Relaxed structures: amorphous Lu0.7Al0.3O0.91N0.39 on 4H-SiC

The learned potential PET-MAD made the insulator by melting and quenching. DFT then relaxed each cell, the stacks only partly.

A periodic stack with two interfaces, and hydrogen caps where the channel is cut (Al13C120H24Lu31N20O48Si120), relaxed in r2SCAN:
376
Lattice="9.2284 5.328 0 -9.2284 5.328 0 0 0 44.6103" pbc="T T T"
Si 4.575 7.983 0.036
Si -6.133 5.292 0.124
Si -3.075 5.315 0.063
Si 1.518 7.986 0.082
C 0.018 1.776 0.593
C -1.528 4.41 0.569
C 1.543 4.424 0.609
C 4.619 4.416 0.638
C 7.72 4.46 0.564
C -6.144 7.097 0.605
C -3.082 7.1 0.6
C -0.014 7.088 0.621
C 3.059 7.081 0.647
C 6.119 7.095 0.647
C -4.596 4.421 0.68
C 1.547 9.755 0.674
Si 0.002 1.777 2.498
Si 3.079 1.782 2.511
Si -4.607 4.432 2.55
Si -1.532 4.432 2.488
Si 1.537 4.437 2.501
Si 4.614 4.434 2.512
Si 7.699 4.446 2.487
Si -3.077 7.106 2.505
Si -0.005 7.097 2.508
Si 3.076 7.094 2.526
Si 6.144 7.103 2.517
Si 1.533 9.765 2.545
C -1.538 0.888 3.142
C 1.538 0.888 3.142
C -6.152 3.552 3.142
C -3.076 3.552 3.142
C 0 3.552 3.142
C 3.076 3.552 3.142
C 6.152 3.552 3.142
C -4.614 6.216 3.142
C -1.538 6.216 3.142
C 1.538 6.216 3.142
C 4.614 6.216 3.142
C 0 8.88 3.142
Si -1.538 0.888 5.036
Si 1.538 0.888 5.036
Si -6.152 3.552 5.036
Si -3.076 3.552 5.036
Si 0 3.552 5.036
Si 3.076 3.552 5.036
Si 6.152 3.552 5.036
Si -4.614 6.216 5.036
Si -1.538 6.216 5.036
Si 1.538 6.216 5.036
Si 4.614 6.216 5.036
Si 0 8.88 5.036
C -3.076 1.776 5.666
C 0 1.776 5.666
C 3.076 1.776 5.666
C -7.69 4.44 5.666
C -4.614 4.44 5.666
C -1.538 4.44 5.666
C 1.538 4.44 5.666
C 4.614 4.44 5.666
C 7.69 4.44 5.666
C -3.076 7.104 5.666
C 0 7.104 5.666
C 3.076 7.104 5.666
Si -3.076 1.776 7.554
Si 0 1.776 7.554
Si 3.076 1.776 7.554
Si -7.69 4.44 7.554
Si -4.614 4.44 7.554
Si -1.538 4.44 7.554
Si 1.538 4.44 7.554
Si 4.614 4.44 7.554
Si 7.69 4.44 7.554
Si -3.076 7.104 7.554
Si 0 7.104 7.554
Si 3.076 7.104 7.554
C 0 0 8.178
C -4.614 2.664 8.178
C -1.538 2.664 8.178
C 1.538 2.664 8.178
C 4.614 2.664 8.178
C -6.152 5.328 8.178
C -3.076 5.328 8.178
C 0 5.328 8.178
C 3.076 5.328 8.178
C 6.152 5.328 8.178
C -1.538 7.992 8.178
C 1.538 7.992 8.178
Si 0 0 10.071
Si -4.614 2.664 10.071
Si -1.538 2.664 10.071
Si 1.538 2.664 10.071
Si 4.614 2.664 10.071
Si -6.152 5.328 10.071
Si -3.076 5.328 10.071
Si 0 5.328 10.071
Si 3.076 5.328 10.071
Si 6.152 5.328 10.071
Si -1.538 7.992 10.071
Si 1.538 7.992 10.071
C -3.076 1.776 10.702
C 0 1.776 10.702
C 3.076 1.776 10.702
C -7.69 4.44 10.702
C -4.614 4.44 10.702
C -1.538 4.44 10.702
C 1.538 4.44 10.702
C 4.614 4.44 10.702
C 7.69 4.44 10.702
C -3.076 7.104 10.702
C 0 7.104 10.702
C 3.076 7.104 10.702
H -3.076 1.776 11.772
H 0 1.776 11.772
H 3.076 1.776 11.772
H -7.69 4.44 11.772
H -4.614 4.44 11.772
H -1.538 4.44 11.772
H 1.538 4.44 11.772
H 4.614 4.44 11.772
H 7.69 4.44 11.772
H -3.076 7.104 11.772
H 0 7.104 11.772
H 3.076 7.104 11.772
H -3.076 1.776 15.632
H 0 1.776 15.632
H 3.076 1.776 15.632
H -7.69 4.44 15.632
H -4.614 4.44 15.632
H -1.538 4.44 15.632
H 1.538 4.44 15.632
H 4.614 4.44 15.632
H 7.69 4.44 15.632
H -3.076 7.104 15.632
H 0 7.104 15.632
H 3.076 7.104 15.632
C -3.076 1.776 16.702
C 0 1.776 16.702
C 3.076 1.776 16.702
C -7.69 4.44 16.702
C -4.614 4.44 16.702
C -1.538 4.44 16.702
C 1.538 4.44 16.702
C 4.614 4.44 16.702
C 7.69 4.44 16.702
C -3.076 7.104 16.702
C 0 7.104 16.702
C 3.076 7.104 16.702
Si 0 0 17.333
Si -4.614 2.664 17.333
Si -1.538 2.664 17.333
Si 1.538 2.664 17.333
Si 4.614 2.664 17.333
Si -6.152 5.328 17.333
Si -3.076 5.328 17.333
Si 0 5.328 17.333
Si 3.076 5.328 17.333
Si 6.152 5.328 17.333
Si -1.538 7.992 17.333
Si 1.538 7.992 17.333
C 0 0 19.227
C -4.614 2.664 19.227
C -1.538 2.664 19.227
C 1.538 2.664 19.227
C 4.614 2.664 19.227
C -6.152 5.328 19.227
C -3.076 5.328 19.227
C 0 5.328 19.227
C 3.076 5.328 19.227
C 6.152 5.328 19.227
C -1.538 7.992 19.227
C 1.538 7.992 19.227
Si -3.076 1.776 19.85
Si 0 1.776 19.85
Si 3.076 1.776 19.85
Si -7.69 4.44 19.85
Si -4.614 4.44 19.85
Si -1.538 4.44 19.85
Si 1.538 4.44 19.85
Si 4.614 4.44 19.85
Si 7.69 4.44 19.85
Si -3.076 7.104 19.85
Si 0 7.104 19.85
Si 3.076 7.104 19.85
C -3.076 1.776 21.738
C 0 1.776 21.738
C 3.076 1.776 21.738
C -7.69 4.44 21.738
C -4.614 4.44 21.738
C -1.538 4.44 21.738
C 1.538 4.44 21.738
C 4.614 4.44 21.738
C 7.69 4.44 21.738
C -3.076 7.104 21.738
C 0 7.104 21.738
C 3.076 7.104 21.738
Si -1.538 0.888 22.369
Si 1.538 0.888 22.369
Si -6.152 3.552 22.369
Si -3.076 3.552 22.369
Si 0 3.552 22.369
Si 3.076 3.552 22.369
Si 6.152 3.552 22.369
Si -4.614 6.216 22.369
Si -1.538 6.216 22.369
Si 1.538 6.216 22.369
Si 4.614 6.216 22.369
Si 0 8.88 22.369
C -1.538 0.888 24.262
C 1.538 0.888 24.262
C -6.152 3.552 24.262
C -3.076 3.552 24.262
C 0 3.552 24.262
C 3.076 3.552 24.262
C 6.152 3.552 24.262
C -4.614 6.216 24.262
C -1.538 6.216 24.262
C 1.538 6.216 24.262
C 4.614 6.216 24.262
C 0 8.88 24.262
Si -3.079 1.779 24.915
Si -0.005 1.783 24.891
Si 3.08 1.78 24.903
Si -7.691 4.446 24.857
Si -4.612 4.442 24.9
Si -1.538 4.436 24.924
Si 1.535 4.436 24.888
Si 4.618 4.443 24.886
Si 7.676 4.442 24.891
Si -3.066 7.098 24.892
Si -0.001 7.099 24.88
Si 3.077 7.103 24.886
C -7.706 4.466 26.732
C -3.094 1.79 26.81
C -0.016 1.79 26.773
C 3.088 1.792 26.806
C 1.524 4.431 26.769
C 4.619 4.448 26.753
C -4.618 4.457 26.805
C 7.656 4.454 26.802
C -3.033 7.092 26.766
C 0.009 7.11 26.767
C 3.064 7.113 26.766
C -1.535 4.435 26.859
Si -0.031 0.025 27.306
Si 1.534 8.021 27.307
Si 1.522 2.655 27.412
Si -6.164 5.345 27.365
Si -3.076 5.336 27.431
Si 0.018 5.343 27.409
Si 3.067 5.31 27.37
Si 6.11 5.349 27.423
Si -4.54 8.003 27.424
Si -1.51 8.001 27.424
Si -1.555 2.637 27.534
Si -4.639 2.682 27.465
O -6.31 5.197 29.033
O 1.464 8.2 28.991
O -0.005 10.619 28.974
O 1.51 2.673 29.063
O -3.132 5.343 29.12
N 3.114 5.304 29.081
O 0.133 5.417 29.085
O 6.016 5.474 29.145
N -4.334 8.019 29.082
O -1.388 8.001 29.054
N -1.499 2.501 29.238
N 4.499 7.993 29.176
Al 1.397 9.848 29.698
Al 4.504 6.294 29.763
Lu 3.213 3.326 30.112
Lu 1.664 6.505 30.216
Lu -2.822 7.205 30.234
Lu -4.65 4.42 30.33
Lu -0.423 3.843 30.424
Lu 7.729 6.063 30.385
O 3.676 6.342 31.38
O -5.444 6.748 31.39
O 1.526 3.723 31.483
N -7.979 4.752 31.453
O -1.615 5.304 31.734
Lu 1.598 1.524 32.099
O -0.616 2.021 32.074
O -4.051 3.65 32.34
O 1.027 6.667 32.253
O -2.517 8.087 32.38
N 6.424 5.878 32.575
O 4.254 3.713 33.085
Al 6.018 4.216 33.099
Lu -0.876 6.805 33.103
Lu 4.589 7.051 33.056
Lu 1.711 4.817 33.242
Lu -4.695 6.84 33.346
Lu -2.286 4.191 33.445
Lu 1.555 9.381 33.388
Al -1.337 1.141 33.526
O -6.567 5.846 33.785
O 1.327 2.607 34.072
O -0.291 10.454 34.147
N -0.201 4.885 34.36
O -2.99 6.015 34.388
O 3.295 8.396 34.499
O 0.582 7.654 34.722
N 3.138 5.588 34.837
N -1.683 2.445 34.948
Al 4.071 4.018 34.865
O 5.907 4.283 34.972
Al 0.081 3.196 35.19
Al 2.323 7.134 35.247
Al 2.141 1.538 35.355
N 3.825 2.336 35.539
Lu -0.075 9.492 36.066
O -7.436 5.242 36.169
Lu -0.269 6.088 36.192
Lu -3.498 6.953 36.447
Al -2.383 3.107 36.561
Lu -5.716 4.033 36.582
N 1.03 2.621 36.751
O -2.1 4.89 36.823
Lu 6.02 5.332 36.83
O -1.452 7.731 36.758
O 1.981 7.861 36.823
O -4.014 2.417 36.864
N 7.977 5.136 37.617
O 5.287 3.53 37.717
O -4.992 5.975 37.752
Lu 3.108 2.778 38.076
O 0.639 5.843 38.07
O -1.849 2.715 38.246
Lu 0.001 1.525 38.342
O -5.814 3.636 38.821
Lu -0.974 4.783 38.868
Lu -1.724 8.463 38.882
Lu 1.628 7.566 38.956
Lu -3.849 2.607 39.193
Al -5.747 5.388 39.267
O -7.298 6.34 39.314
O 0.138 8.721 39.921
O 3.098 3.686 40.018
N -1.602 6.316 40.192
O -0.055 3.481 40.261
O 5.37 6.385 40.518
O -2.868 8.956 40.552
O 2.127 6.654 40.775
O -3.377 3.638 40.879
N -5.109 5.759 40.867
Lu 4.61 4.528 41.438
Lu 1.6 4.325 41.508
Lu -3.283 7 41.511
Lu -7.173 6.273 41.717
Lu -0.035 7.149 41.66
Lu -1.496 4.178 41.822
Lu 7.765 4.621 41.968
Al -4.634 4.449 42.098
Al 5.934 7.138 42.154
Al 2.916 7.045 42.357
N 0.055 5.302 42.808
N -1.7 2.405 42.859
O 1.657 2.648 42.904
O 4.619 2.738 42.9
N 3.093 5.324 42.878
O -8.897 5.362 42.912
N 6.056 5.411 42.893
N -1.574 8.023 42.85
N 4.427 8.029 42.859
O -3.208 5.263 42.976
O 1.561 7.961 43.029
O -6.051 5.151 43.103
Si -1.565 2.583 44.542
Si 0.022 5.315 44.527
Si 1.553 2.666 44.591
Si 4.617 2.675 44.556
Si -9.148 5.345 44.587
Si 3.091 5.285 44.589
Si 6.124 5.33 44.596
Si -1.539 7.988 44.56

A periodic stack with two interfaces, and hydrogen caps where the channel is cut (Al13C120H24Lu31N20O48Si120), relaxed in r2SCAN:
376
Lattice="9.2284 5.328 0 -9.2284 5.328 0 0 0 45.6204" pbc="T T T"
Si -1.539 2.651 0.025
Si -1.549 7.972 0.036
Si 1.514 8.021 0.01
Si 4.593 7.991 0.048
Si -9.217 5.328 0.148
Si 6.132 5.306 0.061
C -0.002 1.789 0.636
C 3.05 1.78 0.586
C -4.638 4.433 0.61
C -1.551 4.424 0.618
C 1.521 4.431 0.608
C 4.582 4.426 0.584
C -3.091 7.078 0.575
C -0.013 7.104 0.617
C 3.06 7.108 0.629
C 6.139 7.094 0.619
C -7.69 4.445 0.664
C -1.553 9.753 0.671
Si 0.005 1.788 2.526
Si 3.07 1.779 2.488
Si -7.683 4.439 2.529
Si -4.62 4.44 2.499
Si -1.541 4.437 2.501
Si 1.538 4.434 2.497
Si 4.603 4.434 2.498
Si -3.08 7.093 2.492
Si -0.002 7.103 2.51
Si 3.074 7.105 2.516
Si 6.149 7.105 2.525
Si -1.542 9.76 2.546
C -1.538 0.888 3.142
C 1.538 0.888 3.142
C -6.152 3.552 3.142
C -3.076 3.552 3.142
C 0 3.552 3.142
C 3.076 3.552 3.142
C 6.152 3.552 3.142
C -4.614 6.216 3.142
C -1.538 6.216 3.142
C 1.538 6.216 3.142
C 4.614 6.216 3.142
C 0 8.88 3.142
Si -1.538 0.888 5.036
Si 1.538 0.888 5.036
Si -6.152 3.552 5.036
Si -3.076 3.552 5.036
Si 0 3.552 5.036
Si 3.076 3.552 5.036
Si 6.152 3.552 5.036
Si -4.614 6.216 5.036
Si -1.538 6.216 5.036
Si 1.538 6.216 5.036
Si 4.614 6.216 5.036
Si 0 8.88 5.036
C -3.076 1.776 5.666
C 0 1.776 5.666
C 3.076 1.776 5.666
C -7.69 4.44 5.666
C -4.614 4.44 5.666
C -1.538 4.44 5.666
C 1.538 4.44 5.666
C 4.614 4.44 5.666
C 7.69 4.44 5.666
C -3.076 7.104 5.666
C 0 7.104 5.666
C 3.076 7.104 5.666
Si -3.076 1.776 7.554
Si 0 1.776 7.554
Si 3.076 1.776 7.554
Si -7.69 4.44 7.554
Si -4.614 4.44 7.554
Si -1.538 4.44 7.554
Si 1.538 4.44 7.554
Si 4.614 4.44 7.554
Si 7.69 4.44 7.554
Si -3.076 7.104 7.554
Si 0 7.104 7.554
Si 3.076 7.104 7.554
C 0 0 8.178
C -4.614 2.664 8.178
C -1.538 2.664 8.178
C 1.538 2.664 8.178
C 4.614 2.664 8.178
C -6.152 5.328 8.178
C -3.076 5.328 8.178
C 0 5.328 8.178
C 3.076 5.328 8.178
C 6.152 5.328 8.178
C -1.538 7.992 8.178
C 1.538 7.992 8.178
Si 0 0 10.071
Si -4.614 2.664 10.071
Si -1.538 2.664 10.071
Si 1.538 2.664 10.071
Si 4.614 2.664 10.071
Si -6.152 5.328 10.071
Si -3.076 5.328 10.071
Si 0 5.328 10.071
Si 3.076 5.328 10.071
Si 6.152 5.328 10.071
Si -1.538 7.992 10.071
Si 1.538 7.992 10.071
C -3.076 1.776 10.702
C 0 1.776 10.702
C 3.076 1.776 10.702
C -7.69 4.44 10.702
C -4.614 4.44 10.702
C -1.538 4.44 10.702
C 1.538 4.44 10.702
C 4.614 4.44 10.702
C 7.69 4.44 10.702
C -3.076 7.104 10.702
C 0 7.104 10.702
C 3.076 7.104 10.702
H -3.076 1.776 11.772
H 0 1.776 11.772
H 3.076 1.776 11.772
H -7.69 4.44 11.772
H -4.614 4.44 11.772
H -1.538 4.44 11.772
H 1.538 4.44 11.772
H 4.614 4.44 11.772
H 7.69 4.44 11.772
H -3.076 7.104 11.772
H 0 7.104 11.772
H 3.076 7.104 11.772
H -3.076 1.776 15.632
H 0 1.776 15.632
H 3.076 1.776 15.632
H -7.69 4.44 15.632
H -4.614 4.44 15.632
H -1.538 4.44 15.632
H 1.538 4.44 15.632
H 4.614 4.44 15.632
H 7.69 4.44 15.632
H -3.076 7.104 15.632
H 0 7.104 15.632
H 3.076 7.104 15.632
C -3.076 1.776 16.702
C 0 1.776 16.702
C 3.076 1.776 16.702
C -7.69 4.44 16.702
C -4.614 4.44 16.702
C -1.538 4.44 16.702
C 1.538 4.44 16.702
C 4.614 4.44 16.702
C 7.69 4.44 16.702
C -3.076 7.104 16.702
C 0 7.104 16.702
C 3.076 7.104 16.702
Si 0 0 17.333
Si -4.614 2.664 17.333
Si -1.538 2.664 17.333
Si 1.538 2.664 17.333
Si 4.614 2.664 17.333
Si -6.152 5.328 17.333
Si -3.076 5.328 17.333
Si 0 5.328 17.333
Si 3.076 5.328 17.333
Si 6.152 5.328 17.333
Si -1.538 7.992 17.333
Si 1.538 7.992 17.333
C 0 0 19.227
C -4.614 2.664 19.227
C -1.538 2.664 19.227
C 1.538 2.664 19.227
C 4.614 2.664 19.227
C -6.152 5.328 19.227
C -3.076 5.328 19.227
C 0 5.328 19.227
C 3.076 5.328 19.227
C 6.152 5.328 19.227
C -1.538 7.992 19.227
C 1.538 7.992 19.227
Si -3.076 1.776 19.85
Si 0 1.776 19.85
Si 3.076 1.776 19.85
Si -7.69 4.44 19.85
Si -4.614 4.44 19.85
Si -1.538 4.44 19.85
Si 1.538 4.44 19.85
Si 4.614 4.44 19.85
Si 7.69 4.44 19.85
Si -3.076 7.104 19.85
Si 0 7.104 19.85
Si 3.076 7.104 19.85
C -3.076 1.776 21.738
C 0 1.776 21.738
C 3.076 1.776 21.738
C -7.69 4.44 21.738
C -4.614 4.44 21.738
C -1.538 4.44 21.738
C 1.538 4.44 21.738
C 4.614 4.44 21.738
C 7.69 4.44 21.738
C -3.076 7.104 21.738
C 0 7.104 21.738
C 3.076 7.104 21.738
Si -1.538 0.888 22.369
Si 1.538 0.888 22.369
Si -6.152 3.552 22.369
Si -3.076 3.552 22.369
Si 0 3.552 22.369
Si 3.076 3.552 22.369
Si 6.152 3.552 22.369
Si -4.614 6.216 22.369
Si -1.538 6.216 22.369
Si 1.538 6.216 22.369
Si 4.614 6.216 22.369
Si 0 8.88 22.369
C -1.538 0.888 24.262
C 1.538 0.888 24.262
C -6.152 3.552 24.262
C -3.076 3.552 24.262
C 0 3.552 24.262
C 3.076 3.552 24.262
C 6.152 3.552 24.262
C -4.614 6.216 24.262
C -1.538 6.216 24.262
C 1.538 6.216 24.262
C 4.614 6.216 24.262
C 0 8.88 24.262
Si -7.695 4.449 24.849
Si -3.075 7.109 24.848
Si 0.005 1.776 24.948
Si 3.077 1.778 24.891
Si -4.605 4.442 24.905
Si -1.516 4.43 24.897
Si 1.541 4.439 24.919
Si 4.602 4.43 24.928
Si 7.686 4.448 24.898
Si -0.004 7.096 24.854
Si 3.09 7.101 24.874
Si 6.146 7.105 24.931
C -6.143 7.096 26.749
C -3.034 7.103 26.684
C -7.692 4.448 26.755
C -1.468 4.428 26.782
C 4.584 4.41 26.838
C 7.692 4.442 26.767
C -4.588 4.465 26.804
C 1.563 4.473 26.804
C 0.005 7.097 26.779
C 3.102 7.123 26.82
C 6.126 7.1 26.826
C 0.033 1.774 26.876
Si 1.544 8 27.05
Si -2.99 5.35 27.29
Si -1.55 8.004 27.342
Si -1.553 2.651 27.431
Si -6.157 5.348 27.369
Si -4.57 7.896 27.379
Si 1.63 2.716 27.519
Si 0.063 5.328 27.494
Si 6.135 5.287 27.471
Si 3.064 5.362 27.492
Si -0.014 10.615 27.497
Si -4.612 2.713 27.567
O -2.792 5.426 28.903
O -6.264 5.262 28.994
O -4.472 7.612 28.986
O -1.559 7.91 28.969
O -1.628 2.607 29.073
N 6.088 5.135 29.148
O 0.157 5.534 29.142
N 1.831 2.852 29.197
O 3.005 5.529 29.155
N 0.046 10.46 29.201
N -4.693 2.835 29.277
Lu 0.178 1.784 30.012
Lu 3.66 3.646 30.033
Lu -4.442 4.832 30.012
Lu -1.467 6.258 30.343
Lu 5.97 6.88 30.276
Lu -1.655 9.482 30.346
Lu -7.523 4.467 30.604
Lu 1.685 6.267 30.924
N 0.59 8.039 31.201
O -2.738 4.843 31.508
O -1.42 1.749 31.553
O 1.086 0.782 31.697
O -2.211 7.746 31.778
O -5.639 5.019 31.867
O 5.878 5.193 31.892
O 3.576 3.176 32.086
O 0.108 5.485 32.213
Lu -1.105 3.646 32.369
Lu -6.621 6.825 32.923
Lu 5.574 3.285 33.039
O 2.69 6.236 33.059
Lu -0.458 7.725 33.144
Lu -4.066 4.818 33.263
Lu 7.04 6.163 33.399
O 0.853 2.973 33.747
N -2.549 3.184 33.697
Lu 1.254 5.034 34.145
O -4.364 6.772 34.079
N -1.859 9.353 34.109
Al 3.553 6.787 34.519
O 0.867 8.9 34.678
N -5.297 3.314 34.806
O 5.297 6.311 34.933
O -0.343 6.201 34.968
Al -3.478 2.763 35.103
N -6.945 6.141 35.115
O -0.616 0.998 35.167
Al -0.55 9.896 35.226
Al 0.851 1.988 35.271
Al -6.805 4.324 35.267
N 2.494 6.049 35.916
Lu -5.225 6.984 36.361
Lu 0.789 7.41 36.402
O 1.265 3.306 36.491
O 4.229 3.78 36.453
N -2.92 3.295 36.672
Lu 6.048 4.838 36.846
O -0.9 9.309 36.827
Al 2.648 4.499 36.927
Lu -1.734 5.202 36.906
O 2.205 9.06 36.979
O -3.505 6.174 37.221
Lu 4.237 8.016 37.363
O -0.566 6.827 37.882
Al -2.189 2.556 38.174
Al -1.134 8.412 38.369
N 5.611 6.603 38.457
N -6.162 6.82 38.532
O -0.766 1.566 38.671
O 2.545 4.367 38.676
N -2.819 9.011 38.728
Lu 1.176 2.694 38.893
Lu -7.015 4.839 38.852
N -1.899 4.243 38.964
N -5.216 3.791 39.211
Lu -3.861 5.517 39.27
O 0.171 9.138 39.467
Lu 4.341 3.314 39.723
Lu 6.999 5.405 39.836
Lu 4.639 7.425 40.469
Al -1.347 4.03 40.657
O 5.158 5.245 40.923
O 0.157 3.089 41.047
N -3.962 6.837 41.054
Al 0.395 9.763 41.06
O -7.572 5.61 41.173
O -2.813 3.14 41.509
O -0.802 5.482 41.472
O 3.012 3.398 41.575
O 2.907 7.151 41.591
N 8.111 5.003 41.758
Lu -5.764 6.669 42.347
Lu 1.192 4.726 42.411
Lu -2.273 6.551 42.516
Lu -0.038 1.613 42.625
Lu 4.498 4.457 42.777
Al -3.068 3.425 43.244
Al 2.975 7.263 43.297
Al -1.467 9.805 43.42
N -3.112 5.121 43.835
N 2.963 5.488 43.848
O 1.379 2.691 43.872
O -4.642 7.938 43.914
O 4.63 7.933 43.931
O -1.631 2.563 43.955
O 6.241 5.18 44.013
O -0.021 5.339 43.992
O -6.223 5.383 43.954
O -1.561 8.124 43.961
O 1.622 8.071 44.011
O 9.126 5.328 44.134
Si -3.097 5.282 45.528
Si 1.517 2.675 45.55
Si -6.177 5.328 45.553
Si -0.016 5.321 45.597
Si 3.021 5.34 45.564
Si -4.637 7.957 45.571
